Relaxed structures from a DFT study of CH3CH(CH3)N adsorbed on Ni(111)

They can include metastable forms and reference structures, such as a clean host or a free molecule. Learned potentials proposed many of the starting structures, and made any amorphous part.

A slab (C3H7NNi64, net moment 38.7 μB), relaxed in rev-vdW-DF2 with the first 32 atoms held:
75
Lattice="9.8909 0 0 -4.9455 8.5658 0 0 0 22.5" pbc="T T F"
Ni 0 0 6
Ni 2.473 0 6
Ni 4.946 0 6
Ni 7.418 0 6
Ni -1.236 2.141 6
Ni 1.236 2.141 6
Ni 3.709 2.141 6
Ni 6.182 2.141 6
Ni -2.473 4.283 6
Ni 0 4.283 6
Ni 2.473 4.283 6
Ni 4.946 4.283 6
Ni -3.709 6.424 6
Ni -1.236 6.424 6
Ni 1.236 6.424 6
Ni 3.709 6.424 6
Ni 0 1.428 8.019
Ni 2.473 1.428 8.019
Ni 4.946 1.428 8.019
Ni 7.418 1.428 8.019
Ni -1.236 3.569 8.019
Ni 1.236 3.569 8.019
Ni 3.709 3.569 8.019
Ni 6.182 3.569 8.019
Ni -2.473 5.71 8.019
Ni 0 5.71 8.019
Ni 2.473 5.71 8.019
Ni 4.946 5.71 8.019
Ni -3.709 7.852 8.019
Ni -1.236 7.852 8.019
Ni 1.236 7.852 8.019
Ni 3.709 7.852 8.019
Ni 1.241 0.708 10.032
Ni 3.703 0.703 10.047
Ni 6.186 0.713 10.029
Ni 8.67 0.705 10.049
Ni 0.002 2.849 10.028
Ni 2.48 2.849 10.028
Ni 4.95 2.852 10.029
Ni 7.421 2.852 10.029
Ni -1.234 4.992 10.028
Ni 1.242 4.993 10.033
Ni 3.718 4.994 10.028
Ni 6.188 5.006 10.047
Ni -2.468 7.135 10.032
Ni 0.005 7.138 10.028
Ni 2.479 7.139 10.028
Ni 4.952 7.137 10.032
Ni 7.419 0 12.026
Ni 3.719 2.139 12.026
Ni 6.186 2.139 12.033
Ni 8.654 2.14 12.026
Ni 1.241 2.18 12.017
Ni -2.464 4.275 12.027
Ni 0.007 4.279 12.03
Ni 2.481 4.278 12.03
Ni 4.952 4.275 12.026
Ni -1.191 6.398 12.019
Ni 1.243 6.42 12.03
Ni 3.678 6.401 12.017
Ni 0.011 8.562 12.027
Ni 2.5 0.006 12.118
Ni 9.875 0.008 12.119
Ni 6.19 6.397 12.116
N -3.7 7.845 13.244
C -3.682 7.832 14.713
H 2.174 1.24 14.872
H 5.007 6.02 14.867
H 0.391 1.238 14.966
H -2.751 7.311 15.007
H 4.072 7.539 14.96
C 1.302 0.694 15.262
C 5.013 7.048 15.258
H 1.361 0.673 16.36
H 5.059 7.009 16.356

A slab (C3H7NNi64, net moment 38.6 μB), relaxed in rev-vdW-DF2 with the first 32 atoms held:
75
Lattice="9.8909 0 0 -4.9455 8.5658 0 0 0 22.5" pbc="T T F"
Ni 0 0 6
Ni 2.473 0 6
Ni 4.946 0 6
Ni 7.418 0 6
Ni -1.236 2.141 6
Ni 1.236 2.141 6
Ni 3.709 2.141 6
Ni 6.182 2.141 6
Ni -2.473 4.283 6
Ni 0 4.283 6
Ni 2.473 4.283 6
Ni 4.946 4.283 6
Ni -3.709 6.424 6
Ni -1.236 6.424 6
Ni 1.236 6.424 6
Ni 3.709 6.424 6
Ni 0 1.428 8.019
Ni 2.473 1.428 8.019
Ni 4.946 1.428 8.019
Ni 7.418 1.428 8.019
Ni -1.236 3.569 8.019
Ni 1.236 3.569 8.019
Ni 3.709 3.569 8.019
Ni 6.182 3.569 8.019
Ni -2.473 5.71 8.019
Ni 0 5.71 8.019
Ni 2.473 5.71 8.019
Ni 4.946 5.71 8.019
Ni -3.709 7.852 8.019
Ni -1.236 7.852 8.019
Ni 1.236 7.852 8.019
Ni 3.709 7.852 8.019
Ni 1.242 0.721 10.043
Ni 3.715 0.72 10.043
Ni 6.186 0.711 10.03
Ni 8.662 0.712 10.031
Ni 0.013 2.849 10.042
Ni 4.943 2.847 10.042
Ni 2.478 2.852 10.009
Ni 7.424 2.852 10.031
Ni -1.23 4.993 10.024
Ni 1.248 4.989 10.042
Ni 3.706 4.988 10.042
Ni 6.184 4.992 10.025
Ni -2.468 7.138 10.024
Ni 0.006 7.135 10.032
Ni 2.478 7.133 10.031
Ni 4.951 7.135 10.032
Ni 6.196 2.131 12.029
Ni 8.656 2.134 12.029
Ni -2.466 4.279 12.027
Ni -0.03 4.3 12.016
Ni 4.988 4.297 12.016
Ni -3.703 6.421 12.028
Ni -1.231 6.421 12.027
Ni 1.243 6.427 12.03
Ni 3.717 6.427 12.03
Ni -2.464 8.521 12.017
Ni 0.016 8.558 12.031
Ni 2.481 8.561 12.034
Ni 4.947 8.558 12.031
Ni 1.227 2.124 12.118
Ni 3.736 2.123 12.12
Ni 2.481 4.303 12.116
N 2.478 2.857 13.244
C 2.475 2.844 14.713
H 0.309 3.033 14.865
H 4.644 2.989 14.87
H 2.464 1.778 15.009
H 1.195 4.581 14.957
H 3.789 4.554 14.96
C 1.214 3.52 15.256
C 3.748 3.494 15.259
H 3.757 3.436 16.358
H 1.201 3.463 16.355

A slab (C3H7NNi64, net moment 38.6 μB), relaxed in rev-vdW-DF2 with the first 32 atoms held:
75
Lattice="9.8909 0 0 -4.9455 8.5658 0 0 0 22.5" pbc="T T F"
Ni 0 0 6
Ni 2.473 0 6
Ni 4.946 0 6
Ni 7.418 0 6
Ni -1.236 2.141 6
Ni 1.236 2.141 6
Ni 3.709 2.141 6
Ni 6.182 2.141 6
Ni -2.473 4.283 6
Ni 0 4.283 6
Ni 2.473 4.283 6
Ni 4.946 4.283 6
Ni -3.709 6.424 6
Ni -1.236 6.424 6
Ni 1.236 6.424 6
Ni 3.709 6.424 6
Ni 0 1.428 8.019
Ni 2.473 1.428 8.019
Ni 4.946 1.428 8.019
Ni 7.418 1.428 8.019
Ni -1.236 3.569 8.019
Ni 1.236 3.569 8.019
Ni 3.709 3.569 8.019
Ni 6.182 3.569 8.019
Ni -2.473 5.71 8.019
Ni 0 5.71 8.019
Ni 2.473 5.71 8.019
Ni 4.946 5.71 8.019
Ni -3.709 7.852 8.019
Ni -1.236 7.852 8.019
Ni 1.236 7.852 8.019
Ni 3.709 7.852 8.019
Ni 1.252 0.705 10.049
Ni 3.713 0.709 10.032
Ni 6.175 0.704 10.048
Ni 8.659 0.713 10.028
Ni 2.475 2.85 10.028
Ni 4.953 2.849 10.029
Ni 0.003 2.852 10.029
Ni 7.423 2.852 10.03
Ni -1.231 5.006 10.047
Ni 1.238 4.993 10.028
Ni 3.715 4.993 10.033
Ni 6.191 4.994 10.029
Ni -2.466 7.137 10.032
Ni 0.004 7.135 10.032
Ni 2.477 7.138 10.028
Ni 4.952 7.139 10.028
Ni 0.001 0.001 12.025
Ni -1.232 2.138 12.033
Ni 1.237 2.141 12.027
Ni 6.191 2.139 12.028
Ni 3.713 2.18 12.018
Ni -2.467 4.274 12.027
Ni 0.008 4.274 12.026
Ni 2.479 4.279 12.03
Ni 4.953 4.278 12.031
Ni 1.281 6.399 12.018
Ni 3.716 6.42 12.029
Ni 6.15 6.401 12.017
Ni 2.484 8.563 12.026
Ni 2.461 0.009 12.118
Ni 4.972 0.008 12.119
Ni -1.232 6.393 12.117
N -1.225 7.84 13.244
C -1.218 7.847 14.713
H -2.665 6.246 14.947
H 0.926 7.482 14.854
H -3.391 7.876 14.882
H 3.821 0.342 15.014
H -0.083 6.012 14.958
C -0.014 7.072 15.252
C -2.537 7.295 15.259
H 0.011 7.133 16.351
H -2.536 7.34 16.358
